Relaxed structures: amorphous SiO2/HfO2 with an oxide layer of 75% Be and 25% Al

Each slab has the added oxide between SiO2 below and HfO2 above. Learned potentials melted, quenched and relaxed it. DFT then relaxed only its middle, for up to 12 steps.

A slab (Al2Be6Hf24O105Si24), relaxed in r2SCAN:
161
Lattice="10.5 0 0 0 10.5 0 0 0 28" pbc="T T F"
O 8.869 8.301 5.385
O 10.175 5.834 5.506
O 0.759 0.532 5.643
O 6.502 7.397 5.632
O 6.655 10.052 5.635
O 0.396 3.266 5.688
O 6.299 2.237 5.772
O 8.28 4 5.787
O 0.887 8.255 5.947
Si 7.415 8.677 6.029
Si 10.03 7.358 6.073
Si 9.808 4.388 6.181
O 5.803 4.938 6.184
Si 6.811 3.659 6.378
Si 0.844 1.93 6.493
Si 6.358 0.833 6.616
Si 0.954 9.727 6.628
Si 6.037 6.415 6.827
O 2.39 1.992 7.056
O 4.859 0.7 7.332
O 2.43 9.941 7.296
O 7.738 0.859 7.515
O 4.779 7.23 7.469
O 9.678 7.114 7.636
O 10.222 1.77 7.693
O 7.6 8.695 7.672
O 10.159 9.803 7.65
Si 3.263 0.778 7.767
O 9.866 4.404 7.796
O 6.827 3.411 7.975
O 7.197 6.24 7.986
Si 9.21 0.554 8.162
Si 8.287 7.394 8.404
O 2.878 5.903 8.537
O 4.265 3.652 8.794
Si 3.914 7.117 8.812
O 1.571 3.775 9.151
Si 0.037 4.348 9.242
Si 5.81 3.37 9.261
Si 2.989 4.494 9.329
O 3.094 0.891 9.374
O 3.187 8.467 9.357
O 9.078 0.337 9.73
O 0.142 5.764 9.972
O 4.944 6.731 10.021
O 8.677 7.5 9.964
O 5.737 1.923 10.058
O 9.639 3.428 10.207
O 0.765 8.193 10.274
O 6.106 4.478 10.409
Si 10.113 7.106 10.679
Si 2.278 8.476 10.699
Si 2.398 1.121 10.788
O 0.96 1.771 10.826
O 3.448 4.775 10.864
Si 4.952 5.455 11.043
Si 8.864 0.143 11.322
O 2.153 10.047 11.427
Si 10.219 2.656 11.507
Si 5.188 1.64 11.561
O 7.574 9.794 11.589
O 3.512 1.892 11.719
O 9.023 1.649 11.945
O 2.93 7.654 11.871
Be 6.224 9.376 12.006
O 5.231 0.123 12.105
O 10.125 9.906 12.056
O 10.028 6.99 12.265
O 5.977 2.619 12.556
O 0.3 3.631 12.636
O 5.096 5.788 12.587
Si 0.973 10.167 12.856
O 5.563 8.443 13.074
O 1.45 1.086 13.334
Be 2.75 1.853 13.518
Hf 3.882 7.089 13.54
O 1.985 6.174 13.886
Si 6.779 2.503 13.979
O 1.072 9.071 14.011
O 8.197 3.185 14.061
O 2.812 3.351 14.093
Hf 10.325 7.372 14.191
Hf 1.127 4.443 14.255
Hf 5.131 10.084 14.263
O 3.897 1.25 14.441
O 6.601 1.021 14.559
O 8.667 8.131 14.6
O 3.531 8.808 14.631
O 9.875 5.411 14.818
O 5.777 3.486 14.927
Al 4.139 2.854 15.1
Be 7.332 7.95 15.205
Al 9.092 3.9 15.343
O 4.429 6.098 15.457
O 6.328 9.081 15.55
O 0.068 3.015 15.819
Be 3.232 5.31 16.022
O 7.164 6.62 16.115
O 0.718 7.801 16.233
Hf 2.248 9.29 16.17
O 1.741 5.268 16.327
Hf 5.967 4.961 16.403
O 3.913 3.954 16.5
O 7.858 4.081 16.585
O 1.18 0.326 16.652
O 4.062 10.227 16.742
Hf 5.789 9.632 17.365
Hf 0.473 1.956 17.55
Hf 1.186 6.586 17.679
O 2.721 8.005 17.843
O 7.971 9.049 17.765
O 5.764 3.328 17.966
Hf 7.886 7.134 17.953
O 2.386 2.375 18.145
O 5.497 7.84 18.057
O 9.688 3.373 18.415
O 9.694 6.311 18.416
Hf 7.808 3.544 18.533
Hf 3.843 3.564 18.499
O 6.645 5.535 18.506
Be 4.06 7.453 18.516
Be 8.16 10.408 18.488
O 6.622 0.556 18.565
O 9.528 0.676 18.552
O 3.029 5.585 18.592
O 0.949 2.035 20.166
O 4.453 2.03 20.166
O 7.957 2.034 20.17
O 0.953 7.286 20.178
O 4.455 7.281 20.175
O 7.96 7.283 20.174
O 0.956 4.759 20.374
O 4.452 4.754 20.364
O 7.957 4.757 20.369
O 0.957 10.006 20.366
O 4.458 10.004 20.36
O 7.961 10.006 20.364
Hf 2.707 0.621 20.646
Hf 6.209 0.621 20.649
Hf 9.708 0.625 20.652
Hf 2.705 5.872 20.662
Hf 6.205 5.872 20.655
Hf 9.707 5.875 20.663
Hf 0.954 3.283 21.756
Hf 4.453 3.283 21.751
Hf 7.955 3.286 21.756
Hf 0.957 8.539 21.761
Hf 4.458 8.537 21.756
Hf 7.96 8.537 21.757
O 2.703 1.99 22.117
O 6.204 1.99 22.122
O 9.705 1.993 22.127
O 2.707 7.244 22.133
O 6.21 7.242 22.127
O 9.706 7.245 22.136
O 2.707 4.432 22.189
O 6.201 4.432 22.179
O 9.704 4.434 22.188
O 2.71 9.687 22.18
O 6.208 9.684 22.178
O 9.708 9.688 22.184

A slab (Al2Be6Hf24O105Si24), relaxed in r2SCAN:
161
Lattice="10.5 0 0 0 10.5 0 0 0 28" pbc="T T F"
O 4.819 0.511 5.427
O 2.461 5.691 5.591
O 5.513 8.206 5.579
O 7.657 6.452 5.732
O 1.726 8.403 5.694
O 7.354 10.024 5.695
O 10.147 10.12 5.667
O 2.208 0.648 5.755
O 3.628 3.132 5.781
O 5.112 5.533 5.768
O 10.402 6.494 5.961
Si 5.764 9.775 6.022
Si 3.611 1.467 6.104
Si 3.704 4.766 6.194
Si 6.106 6.777 6.171
Si 1.471 6.856 6.229
Si 1.202 9.896 6.174
Si 8.765 9.824 6.512
Si 8.962 6.721 6.703
O 8.879 8.307 7.108
O 5.441 9.821 7.629
O 8.666 0.412 7.701
O 3.866 1.414 7.704
O 8.414 3.063 7.849
O 3.632 4.993 7.814
O 1.766 6.825 7.838
O 6.324 6.992 7.776
O 1.096 9.805 7.778
O 8.94 5.704 7.982
Si 5.03 0.634 8.521
Si 7.987 1.631 8.498
O 6.371 1.542 8.571
Si 3.048 6.274 8.659
Si 8.961 4.293 8.779
O 4.09 7.516 8.857
O 0.04 3.918 9.14
Si 5.638 7.241 9.229
Si 0.931 9.965 9.393
O 2.566 2.97 9.565
O 2.264 5.539 9.893
O 4.259 0.753 9.975
O 8.513 1.371 10.037
Si 1.432 4.117 10.012
O 5.687 5.82 10.033
O 9.952 9.47 9.967
O 0.662 0.977 10.112
O 2.237 9.365 10.068
O 8.247 4.358 10.215
O 5.975 8.51 10.155
Si 3.768 2.357 10.415
O 5.143 3.195 10.357
Si 9.687 0.446 10.709
Be 3.347 10.022 10.751
Si 5.417 4.634 11.101
O 1.177 3.811 11.559
Si 8.252 4.595 11.828
O 3.244 1.994 11.931
O 4.109 4.773 12.01
O 6.658 4.582 12.14
O 8.923 6.036 12.144
Hf 5.793 8.835 12.141
O 4.005 9.941 12.091
Be 1.695 2.542 12.16
O 7.704 8.44 12.201
O 9.538 0.367 12.314
O 8.902 3.47 12.78
O 4.941 7.294 12.847
Si 8.681 7.427 12.929
Al 4.256 0.908 13.104
Al 4.094 5.888 13.286
O 10.026 8.291 13.298
O 6.005 0.098 13.39
O 0.932 2.002 13.352
Be 9.909 9.851 13.395
O 2.352 5.819 13.824
O 5.023 2.211 14.206
O 2.816 0.556 14.259
Hf 9.816 2.618 14.281
Be 1.744 4.397 14.324
O 8.125 7.172 14.456
Be 1.88 1.906 14.648
O 2.734 3.289 14.628
Be 4.238 3.477 14.613
O 2.767 8.223 14.57
O 4.788 5.027 14.778
O 0.285 4.301 14.957
Si 2.046 6.857 15.043
O 9.924 10.075 14.979
Hf 6.398 1.051 15.149
Si 2.986 9.727 15.143
O 8.171 1.945 15.436
O 0.499 6.956 15.401
O 5.604 7.432 15.515
Hf 9.454 8.13 15.516
O 4.58 9.877 15.509
O 0.742 1.835 15.817
Si 5.593 5.855 15.977
O 7.065 5.279 16.228
O 2.434 5.991 16.357
Si 5.443 8.768 16.39
O 6.853 9.648 16.438
O 2.013 9.718 16.428
O 5.986 2.175 16.818
Hf 0.181 5.146 16.881
Hf 0.239 0.331 16.97
O 9.304 6.552 17.203
O 9.572 9.081 17.348
O 4.983 5.913 17.464
O 9.13 4.022 17.557
Hf 7.863 2.47 17.749
O 4.584 8.556 17.703
O 9.1 0.941 17.958
Hf 7.684 5.752 18.066
O 3.923 0.662 18.199
O 3.739 3.818 18.239
Hf 3.118 5.72 18.266
Hf 2.885 9.459 18.338
Hf 7.921 9.603 18.302
O 1.293 4.71 18.433
Hf 4.804 2.287 18.531
O 7.165 7.684 18.627
O 1.311 0.311 18.671
O 2.053 7.593 18.717
O 6.755 0.768 18.796
O 6.758 3.932 18.761
O 2.889 2.371 20.359
O 8.141 2.371 20.377
O 2.884 5.869 20.358
O 8.136 5.875 20.376
O 2.89 9.384 20.36
O 8.145 9.381 20.377
O 0.359 2.371 20.563
O 5.615 2.373 20.569
O 0.356 5.87 20.559
O 5.611 5.875 20.562
O 0.362 9.373 20.564
O 5.616 9.376 20.568
Hf 1.476 0.623 20.845
Hf 1.472 4.121 20.842
Hf 1.471 7.622 20.841
Hf 6.731 0.624 20.862
Hf 6.726 4.124 20.858
Hf 6.726 7.624 20.859
Hf 4.136 2.372 21.949
Hf 4.135 5.872 21.947
Hf 4.138 9.376 21.947
Hf 9.393 2.369 21.959
Hf 9.39 5.869 21.958
Hf 9.395 9.371 21.959
O 2.845 0.628 22.32
O 8.099 0.623 22.338
O 2.841 4.124 22.316
O 8.095 4.122 22.332
O 2.842 7.625 22.31
O 8.096 7.624 22.333
O 0.042 0.62 22.38
O 5.285 0.623 22.381
O 0.038 4.12 22.377
O 5.281 4.126 22.377
O 0.038 7.617 22.375
O 5.281 7.623 22.378

A slab (Al2Be6Hf24O105Si24), relaxed in r2SCAN:
161
Lattice="10.5 0 0 0 10.5 0 0 0 28" pbc="T T F"
O 3.032 5.545 5.317
O 3.666 2.724 5.393
O 1.016 7.548 5.351
O 10.329 9.98 5.542
O 8.821 7.913 5.618
O 6.169 8.656 5.742
O 4.324 0.111 5.778
O 1.853 0.997 5.925
O 9.912 2.078 6.038
O 6.963 6.157 5.982
Si 2.386 6.914 5.999
O 3.54 8.05 5.979
Si 10.304 8.427 6.02
Si 3.625 4.202 6.083
Si 3.38 1.358 6.245
Si 7.364 7.682 6.285
Si 4.714 9.126 6.323
Si 0.332 0.782 6.36
O 7.902 3.769 6.47
O 5.187 4.408 6.45
O 10.488 4.592 6.762
Si 6.7 4.818 6.827
Si 9.413 3.357 6.905
O 2.556 3.998 7.306
O 1.871 6.428 7.482
Si 1.29 4.928 7.718
O 10.494 8.426 7.65
O 3.558 1.579 7.852
O 7.48 7.823 7.885
O 4.841 9.188 7.924
O 0.295 0.471 7.964
O 6.757 5.049 8.439
O 9.469 2.91 8.466
O 6.699 0.819 8.734
Si 10.331 9.633 8.739
Si 5.562 10.203 8.997
O 4.723 3.605 9.066
O 0.818 4.644 9.238
Si 3.911 2.19 9.299
O 8.844 9.561 9.325
Si 7.678 8.416 9.376
Si 10.265 3.505 9.736
Si 6.035 4.322 9.691
O 4.654 0.82 9.908
O 6.283 9.071 9.909
O 0.954 9.377 9.887
Be 6.475 1.481 10.145
O 0.47 2.234 10.383
O 6.93 3.037 10.385
O 2.934 2.539 10.511
O 8.016 7.343 10.538
O 9.244 4.113 10.844
O 5.793 5.287 10.883
Si 1.792 9.496 11.246
O 3.351 9.051 11.298
Si 1.669 2.092 11.449
Si 8.149 3.197 11.599
O 6.399 0.898 11.691
O 1.767 0.516 11.808
O 8.733 1.66 11.768
Be 5.21 6.249 11.81
Si 7.658 7.809 12.075
O 8.062 9.406 12.092
O 6.018 7.526 12.315
Si 7.828 0.453 12.385
O 3.771 6.375 12.392
O 1.132 8.488 12.364
O 1.511 2.986 12.738
Be 5.325 0.702 12.791
O 7.634 3.816 12.965
Hf 4.114 8.352 12.983
O 8.565 7.07 13.137
O 5.327 9.807 13.446
Al 3.355 5.589 13.928
Si 0.905 8.914 13.914
O 7.794 0.632 14.01
O 5.174 1.55 14.017
O 10.256 10.04 13.969
O 4.356 4.25 14.232
Be 9.602 6.747 14.156
O 2.349 9.577 14.389
Al 1.208 3.262 14.461
O 1.777 5.033 14.497
O 0.41 7.56 14.699
O 10.079 2.538 14.766
Hf 7.685 4.579 14.833
O 4.056 7.105 14.77
O 9.455 5.49 15.026
O 6.488 6.098 14.95
O 2.413 1.974 15.11
Be 2.028 0.44 15.227
Hf 6.155 0.042 15.273
Hf 9.537 0.789 15.276
Hf 4.359 2.724 15.341
Si 5.465 7.117 15.696
O 5.997 8.646 15.686
O 6.494 2.974 15.777
Hf 0.833 5.968 16.241
O 0.835 0.148 16.29
O 7.936 0.218 16.486
O 4.707 0.741 16.558
O 0.82 3.989 16.632
O 7.713 4.554 16.948
O 4.698 3.73 17.227
O 2.546 6.173 17.191
O 5.2 6.624 17.192
Si 6.41 3.572 17.429
O 10.076 6.821 17.61
Be 9.257 8.069 18.086
O 6.802 2.198 18.243
O 7.829 7.601 18.207
Hf 0.909 0.108 18.306
O 2.323 1.627 18.334
O 10.004 1.59 18.283
Hf 4.049 5.426 18.266
Hf 0.839 3.26 18.407
Hf 4.155 0.519 18.477
Hf 7.84 0.569 18.472
Hf 8.217 5.752 18.48
O 9.648 9.493 18.754
O 2.759 9.658 18.807
O 6.265 4.626 18.864
O 6.082 10.133 18.872
O 2.554 4.23 19.003
O 9.72 4.361 18.988
O 0.901 0.44 20.572
O 4.408 0.442 20.567
O 7.911 0.436 20.576
O 0.897 5.687 20.572
O 4.407 5.687 20.568
O 7.903 5.686 20.572
O 0.901 3.162 20.761
O 4.404 3.165 20.761
O 7.902 3.158 20.761
O 0.905 8.415 20.763
O 4.409 8.417 20.752
O 7.911 8.412 20.763
Hf 2.658 9.534 21.05
Hf 2.652 4.283 21.054
Hf 6.155 4.283 21.055
Hf 9.651 4.282 21.054
Hf 6.162 9.534 21.05
Hf 9.658 9.535 21.061
Hf 4.405 6.952 22.145
Hf 0.904 1.698 22.153
Hf 4.405 1.699 22.15
Hf 7.904 1.698 22.157
Hf 0.902 6.949 22.152
Hf 7.904 6.947 22.154
O 2.66 0.41 22.518
O 6.156 0.411 22.519
O 9.659 0.409 22.533
O 2.653 5.662 22.518
O 6.156 5.661 22.524
O 9.652 5.658 22.524
O 9.652 2.85 22.581
O 2.653 2.851 22.581
O 6.153 2.852 22.585
O 2.659 8.101 22.575
O 6.153 8.102 22.576
O 9.655 8.1 22.588

A slab (Al2Be6Hf24O105Si24), relaxed in r2SCAN:
161
Lattice="10.5 0 0 0 10.5 0 0 0 28" pbc="T T F"
O 9.397 2.346 5.28
O 0.727 4.237 5.313
O 8.346 4.826 5.287
O 1.41 1.772 5.75
Si 9.644 3.925 5.682
O 10.32 10.194 5.771
O 6.551 6.678 5.893
O 3.377 3.662 5.957
Si 10.37 1.303 6.066
Si 1.814 3.294 6.16
O 2.364 9.515 6.275
Si 7.235 5.285 6.403
O 6.019 4.172 6.548
O 4.699 8.564 6.499
Si 0.819 9.331 6.725
O 4.219 6.012 6.818
Si 4.443 4.417 6.941
Si 5.361 7.169 6.885
O 0.429 7.787 7.054
O 9.6 4.135 7.269
Si 3.451 9.07 7.403
O 9.992 1.498 7.647
O 1.483 3.366 7.758
O 7.773 5.666 7.913
O 2.749 7.837 8.241
O 0.869 9.965 8.226
Si 0.24 4.218 8.387
Si 1.226 7.245 8.402
O 5.928 7.349 8.413
O 4.053 10.207 8.406
O 4.112 3.984 8.466
O 0.948 5.666 8.499
Si 10.428 0.563 8.901
Si 7.253 6.669 9.106
O 9.138 10.176 9.312
O 6.007 0.849 9.669
O 9.775 4.175 9.745
Si 4.477 0.343 9.8
O 0.661 7.765 9.797
O 8.014 7.88 9.895
Si 3.691 3.501 9.962
O 0.568 1.36 10.085
O 3.598 1.739 10.113
O 7.13 5.428 10.287
O 7.848 2.632 10.453
O 2.178 3.628 10.503
Si 8.407 4.152 10.618
Si 8.722 9.251 10.564
Si 7.012 1.27 10.873
O 4.737 4.162 10.947
O 4.169 9.719 10.884
Al 1.857 1.968 11.006
O 4.62 7.054 11.334
O 7.75 10.358 11.336
Si 0.679 7.745 11.421
Al 5.533 5.577 11.495
O 9.892 8.815 11.612
O 2.193 8.287 11.838
Si 3.835 8.396 11.803
O 6.068 1.787 12.066
O 8.741 4.646 12.128
O 0.343 6.349 12.079
O 1.869 1.182 12.517
Be 10.302 5.044 12.599
O 6.28 5.23 13.027
O 4.548 8.867 13.19
Be 7.78 4.993 13.376
O 0.298 3.927 13.483
Si 6.5 1.906 13.627
O 8.097 1.751 13.843
Si 2.263 0.976 14.046
O 6.306 0.248 14.079
O 3.873 0.791 14.107
Be 7.939 0.29 14.241
Be 5.48 4.535 14.23
Si 4.839 10.005 14.264
O 5.712 3.039 14.366
O 2.767 7.385 14.525
O 8.266 5.13 14.804
O 1.726 10.114 14.836
O 1.752 2.234 14.924
Si 0.957 3.669 14.889
O 0.203 8.073 14.942
Be 3.157 6.007 15.103
Si 1.754 8.43 15.124
O 4.585 5.31 15.201
O 1.902 4.973 15.253
O 8.602 9.917 15.27
Be 9.659 8.857 15.627
O 4.859 9.45 15.759
O 0.107 3.685 16.353
Hf 8.278 5.123 16.697
O 2.14 8.602 16.751
O 6.597 3.923 16.929
O 6.697 1.246 17
O 10.254 1.096 17.123
O 3.216 3.758 17.148
O 3.148 6.306 17.105
O 6.72 6.434 17.056
Hf 8.406 0.14 17.21
Hf 4.881 5.033 17.243
O 10.123 6.12 17.235
O 3.211 0.78 17.324
Hf 1.478 5.041 17.308
O 9.812 9.029 17.265
Hf 1.374 10.38 17.498
Hf 5.142 10.409 17.458
O 7.05 9.35 17.897
O 8.596 3.729 18.383
Hf 6.726 2.663 18.541
Hf 3.233 2.455 18.62
Hf 10.209 2.547 18.573
Hf 6.512 7.591 18.646
Hf 10.237 7.565 18.625
Hf 3.017 7.722 18.55
O 4.684 8.846 18.589
O 1.347 3.68 18.811
O 4.984 3.664 18.854
O 8.448 1.198 19.042
O 4.866 6.369 19.037
O 1.372 8.993 18.991
O 1.413 1.187 19.099
O 5.021 1.202 19.088
O 1.422 6.391 19.057
O 8.39 6.835 19.122
O 3.165 2.369 20.734
O 6.665 2.371 20.735
O 10.159 2.373 20.736
O 3.164 7.62 20.746
O 6.665 7.623 20.747
O 10.157 7.624 20.748
O 3.167 5.095 20.937
O 6.668 5.096 20.939
O 10.167 5.097 20.942
O 3.166 10.342 20.931
O 6.667 10.342 20.934
O 10.165 10.344 20.934
Hf 1.416 0.958 21.217
Hf 4.918 0.957 21.217
Hf 8.415 0.961 21.22
Hf 1.416 6.21 21.231
Hf 4.918 6.209 21.231
Hf 8.416 6.213 21.234
Hf 3.167 3.62 22.32
Hf 6.668 3.62 22.322
Hf 10.166 3.621 22.323
Hf 3.166 8.876 22.326
Hf 6.666 8.875 22.329
Hf 10.165 8.877 22.33
O 1.415 2.327 22.688
O 4.916 2.326 22.689
O 8.415 2.328 22.694
O 1.413 7.581 22.701
O 4.915 7.58 22.703
O 8.413 7.581 22.709
O 1.417 10.023 22.748
O 4.915 10.023 22.749
O 1.42 4.768 22.754
O 4.917 4.767 22.753
O 8.418 4.769 22.755
O 8.416 10.024 22.751

A slab (Al2Be6Hf24O105Si24), relaxed in r2SCAN:
161
Lattice="10.5 0 0 0 10.5 0 0 0 28" pbc="T T F"
O 6.332 1.3 5.335
O 9.19 0.723 5.356
O 3.861 0.31 5.499
O 1.359 10.039 5.582
O 3.289 8.157 5.762
O 3.444 5.372 5.915
Si 7.74 1.018 6.11
Si 2.856 9.693 6.145
Si 10.483 0.13 6.227
Si 4.929 1.329 6.189
O 4.402 2.863 6.269
Si 3.821 6.833 6.541
O 5.456 6.79 6.558
O 7.414 4.981 6.828
O 1.947 3.514 6.914
Si 3.469 4.04 6.864
O 8.003 7.577 6.924
O 7.447 10.14 6.891
O 0.426 1.409 7.097
O 7.867 2.301 7.096
O 9.841 3.925 7.062
O 9.927 9.384 7.1
Si 6.879 6.454 7.253
Si 0.567 2.962 7.489
Si 8.284 3.799 7.524
Si 8.409 9.022 7.529
O 5.157 0.792 7.723
O 3.045 9.826 7.775
O 3.082 6.84 8.02
O 3.98 4.497 8.369
O 5.314 8.679 8.543
Si 4.472 10.071 8.548
O 6.716 6.516 8.872
O 0.556 2.949 9.107
O 8.104 3.951 9.116
O 8.279 9.181 9.121
Si 3.378 5.764 9.211
Si 5.696 7.506 9.691
O 4.277 0.125 10.056
O 2.114 5.259 10.122
O 4.424 6.563 10.135
O 9.949 0.704 10.169
Si 9.249 9.715 10.348
O 1.856 1.055 10.438
Si 0.543 1.974 10.367
Si 7.399 3.578 10.527
O 5.813 3.774 10.493
O 7.562 1.944 10.798
O 10.208 8.509 10.928
O 6.237 8.146 11.021
Si 3.285 0.822 11.091
O 0.731 3.252 11.457
Si 1.307 4.804 11.465
O 3.764 2.307 11.611
Be 5.095 3.215 11.624
O 8.218 9.95 11.603
O 8.076 4.367 11.739
O 0.3 6.026 11.881
Si 7.983 1.033 12.046
O 8.361 7.012 12.145
Si 9.949 7.403 12.12
Be 7.203 8.166 12.143
O 3.142 10.372 12.368
Be 7.862 5.539 12.614
O 9.323 1.649 12.705
O 2.415 4.748 12.71
O 6.794 0.832 13.112
Al 3.298 3.257 13.088
O 5.028 3.63 13.156
O 2.407 8.003 13.293
O 10.197 8.076 13.596
O 6.63 8.292 13.698
Si 2.822 9.475 13.66
O 4.696 6.475 13.856
O 7.066 5.544 13.976
Si 9.468 2.208 14.254
Hf 2.816 6.317 14.302
O 2.712 2.369 14.41
O 0.108 3.316 14.439
Si 6.157 6.835 14.371
O 8.037 2.893 14.605
O 4.159 9.716 14.634
Hf 6.175 10.21 14.588
O 1.781 10.274 14.64
Hf 6.178 3.322 14.792
O 9.727 0.87 15.11
O 5.251 1.508 15.095
Si 10.18 7.689 15.195
Be 0.325 10.383 15.252
O 0.859 6.59 15.401
O 2.605 4.642 15.539
Al 1.372 3.338 15.614
Hf 3.294 0.973 15.654
O 8.784 7.158 15.688
O 6.194 7.038 16.034
O 3.305 7.079 16.068
O 0.06 9.045 16.107
O 7.181 10.091 16.222
O 5.455 4.128 16.425
O 1.531 1.746 16.501
Be 7.694 6.676 16.554
O 7.574 2.386 17.219
O 0.818 4.093 17.233
Hf 1.812 5.907 17.161
O 4.085 1.682 17.394
Hf 4.733 7.364 17.537
O 4.115 9.216 17.577
Hf 7.714 0.549 17.852
O 7.855 5.898 17.893
Hf 4.269 3.691 18
O 3.655 5.61 18.112
O 9.762 0.497 18.186
O 1.538 7.599 18.19
Hf 0.362 9.2 18.212
Hf 0.757 2.087 18.359
Hf 7.789 3.939 18.386
O 1.91 0.083 18.584
Hf 4.1 0.251 18.805
O 6.233 7.779 18.831
O 6.058 0.276 18.869
O 9.185 8.236 18.907
O 2.512 2.965 18.976
O 9.497 3.14 18.977
O 5.928 3.488 19.02
Be 7.755 7.221 18.984
O 0.691 1.594 20.574
O 4.187 1.595 20.576
O 7.69 1.595 20.575
O 0.691 6.845 20.579
O 4.188 6.844 20.579
O 7.687 6.846 20.579
O 0.688 4.116 20.767
O 4.189 4.117 20.772
O 7.689 4.117 20.77
O 0.689 9.366 20.77
O 4.192 9.369 20.768
O 7.688 9.366 20.773
Hf 2.438 2.999 21.06
Hf 5.938 2.999 21.06
Hf 9.439 2.998 21.059
Hf 2.44 8.249 21.063
Hf 5.938 8.248 21.066
Hf 9.439 8.248 21.064
Hf 0.69 0.333 22.156
Hf 4.19 0.333 22.157
Hf 7.689 0.332 22.158
Hf 0.689 5.582 22.158
Hf 4.188 5.583 22.161
Hf 7.689 5.583 22.159
O 2.438 1.623 22.532
O 5.94 1.617 22.527
O 9.439 1.619 22.528
O 2.439 6.873 22.535
O 5.936 6.868 22.535
O 9.439 6.87 22.533
O 2.436 4.431 22.586
O 5.94 4.427 22.589
O 9.439 4.429 22.587
O 2.44 9.683 22.585
O 5.938 9.677 22.594
O 9.44 9.679 22.59

A slab (Al2Be6Hf24O105Si24), relaxed in r2SCAN:
161
Lattice="10.5 0 0 0 10.5 0 0 0 28" pbc="T T F"
O 3.067 4.83 5.324
O 5.625 4.54 5.444
O 4.667 7.1 5.392
O 2.52 8.545 5.519
O 5.421 1.825 5.704
O 1.335 2.779 5.733
Si 4.436 5.567 5.838
O 4.965 9.688 5.836
O 0.708 10.421 5.776
O 0.04 7.7 5.853
O 9.241 5.176 5.964
Si 4.02 8.399 6.128
O 3.071 0.876 6.225
O 7.597 3.036 6.203
Si 1.106 8.886 6.236
Si 1.522 1.25 6.339
Si 5.995 3.208 6.308
Si 2.011 4.146 6.366
Si 4.64 0.647 6.47
Si 10.241 6.297 6.631
O 1.077 5.396 6.82
Si 8.636 4.002 6.933
O 4.352 5.691 7.458
O 9.753 3.099 7.674
O 2.792 3.655 7.719
O 5.402 3.393 7.833
O 3.855 8.33 7.758
O 1.115 1.322 7.884
O 1.316 8.785 7.863
O 5.012 0.699 8.054
O 7.817 4.798 8.09
O 9.558 6.74 8.051
Si 4.153 4.334 8.317
Si 10.461 2.067 8.692
Si 2.661 8.774 8.78
Si 8.626 5.834 9.019
O 9.325 1.065 9.314
O 3.075 10.191 9.454
Si 4.477 0.518 9.568
O 7.451 6.755 9.676
O 3.95 4.323 9.924
O 2.657 7.686 9.973
O 9.502 5.098 10.115
O 0.314 2.687 10.194
O 5.685 10.226 10.328
O 4.174 1.843 10.441
Be 0.058 4.262 10.769
O 5.005 6.58 10.796
Si 9.656 1.502 10.852
Si 6.583 6.757 11.014
Si 4.346 3.291 11.158
Si 3.642 7.394 11.23
O 10.207 0.268 11.668
O 8.701 2.421 11.724
O 5.795 3.66 11.667
O 6.855 8.227 11.733
Si 5.728 9.476 11.755
O 0.922 4.655 11.903
O 4.276 8.751 11.866
O 7.301 5.793 12.139
O 2.771 6.533 12.254
Be 6.938 4.256 12.401
O 3.358 3.359 12.558
Si 1.32 5.912 12.783
O 0.087 6.971 12.8
O 6.188 10.43 12.96
Be 8.493 2.326 13.21
Hf 8.691 7.208 13.153
Al 10.462 0.597 13.341
O 3.496 0.839 13.346
O 1.073 1.945 13.409
Si 2.649 2.175 13.542
O 7.597 3.476 13.678
O 8.52 8.999 13.898
O 0.577 9.679 14.115
O 8.952 1.187 14.185
O 1.818 5.494 14.289
Be 3.23 10.2 14.254
O 3.533 8.76 14.374
Hf 3.671 4.853 14.625
O 4.787 6.491 14.627
Hf 7.246 10.22 14.6
O 5.297 3.748 14.688
O 8.43 6.273 14.733
O 2.89 2.775 15.121
Si 6.744 3.288 15.055
Si 4.664 8.005 15.176
O 6.086 8.744 15.282
O 2.401 0.141 15.616
Si 1.031 9.776 15.599
O 6.758 1.754 15.65
Be 7.789 5.816 15.955
O 7.419 4.263 16.192
O 1.121 8.439 16.505
O 0.141 0.181 16.681
O 3.603 5.225 16.664
O 4.057 7.931 16.759
O 4.618 0.23 16.885
Hf 3.056 1.598 16.884
O 0.734 5.677 16.945
O 7.636 10.332 16.881
Hf 9.008 1.38 17.193
Hf 2.287 6.828 17.185
Al 6.053 1.27 17.418
O 7.542 6.381 17.359
O 9.711 3.2 17.522
O 4.77 2.603 17.578
O 7.39 2.327 18.106
O 2.251 3.072 18.063
Be 6.25 6.64 18.071
Hf 7.822 4.349 18.258
Hf 0.625 4.378 18.327
Hf 4.197 9.34 18.339
Hf 3.991 4.249 18.366
Hf 0.624 9.396 18.41
O 9.479 8.337 18.505
Hf 7.673 9.104 18.497
O 2.501 0.28 18.601
O 5.939 8.053 18.587
O 2.353 8.215 18.696
O 5.832 5.282 18.787
O 5.973 0.144 18.915
O 9.43 0.407 18.881
O 2.438 5.56 18.914
O 9.406 5.307 18.981
O 0.668 4.298 20.525
O 4.165 4.296 20.526
O 7.665 4.298 20.524
O 0.667 9.549 20.523
O 4.165 9.547 20.524
O 7.667 9.548 20.521
O 0.668 1.575 20.718
O 4.168 1.575 20.718
O 7.666 1.574 20.717
O 0.668 6.825 20.718
O 4.167 6.823 20.721
O 7.668 6.824 20.717
Hf 2.417 0.462 21.008
Hf 5.916 0.461 21.007
Hf 9.417 0.462 21.006
Hf 2.416 5.711 21.01
Hf 5.917 5.71 21.009
Hf 9.418 5.711 21.009
Hf 0.668 3.046 22.107
Hf 4.167 3.046 22.109
Hf 7.667 3.046 22.108
Hf 0.667 8.298 22.108
Hf 4.168 8.297 22.108
Hf 7.668 8.297 22.105
O 2.418 1.899 22.532
O 5.917 1.901 22.532
O 9.416 1.899 22.531
O 2.414 4.341 22.484
O 5.917 4.342 22.484
O 9.417 4.34 22.481
O 9.417 7.15 22.533
O 2.417 7.15 22.534
O 5.919 7.152 22.531
O 2.415 9.592 22.482
O 5.918 9.592 22.481
O 9.415 9.591 22.479
